Relaxed crystal structures

LiNi2VO4 (Cmmm), relaxed in r2SCAN+U:
{"group": "Cmmm", "cell": {"a": 8.4, "b": 5.902, "c": 2.936}, "sites": [["V", "2a", 0, 0, 0], ["Li", "2b", 0.5, 0, 0], ["Ni", "4f", 0.25, 0.25, 0.5], ["O", "4g", 0.2443, 0, 0], ["O", "4j", 0, 0.2346, 0.5]]}

Li2FeVO4 (P1), relaxed in r2SCAN+U:
{"group": "P1", "cell": {"a": 5.179, "b": 5.205, "c": 5.713, "alpha": 90.68, "beta": 90.39, "gamma": 113.21}, "sites": [["Li", "1a", 0, 0, 0], ["Li", "1a", 0.0084, 0.4884, 0.2549], ["Li", "1a", 0.5002, 0.5029, 0.5007], ["Li", "1a", 0.5103, 0.9883, 0.7536], ["Fe", "1a", 0.0105, 0.9894, 0.5022], ["Fe", "1a", 0.5121, 0.4949, 0.9928], ["V", "1a", 0.0035, 0.4927, 0.7568], ["V", "1a", 0.5014, 0.9961, 0.2552], ["O", "1a", 0.2349, 0.749, 0.5092], ["O", "1a", 0.2435, 0.2565, 0.7506], ["O", "1a", 0.2683, 0.7278, 0.0058], ["O", "1a", 0.2777, 0.2248, 0.2508], ["O", "1a", 0.7375, 0.7648, 0.2512], ["O", "1a", 0.7483, 0.2624, 0], ["O", "1a", 0.7664, 0.7336, 0.7509], ["O", "1a", 0.7706, 0.2274, 0.5034]]}

Li2GaVO4 (I-4m2), relaxed in r2SCAN+U:
{"group": "I-4m2", "cell": {"a": 3.993, "c": 8.764}, "sites": [["V", "2a", 0, 0, 0], ["Ga", "2c", 0, 0.5, 0.25], ["Li", "2b", 0, 0, 0.5], ["Li", "2d", 0, 0.5, 0.75], ["O", "4e", 0, 0, 0.236], ["O", "4f", 0, 0.5, 0.4792]]}
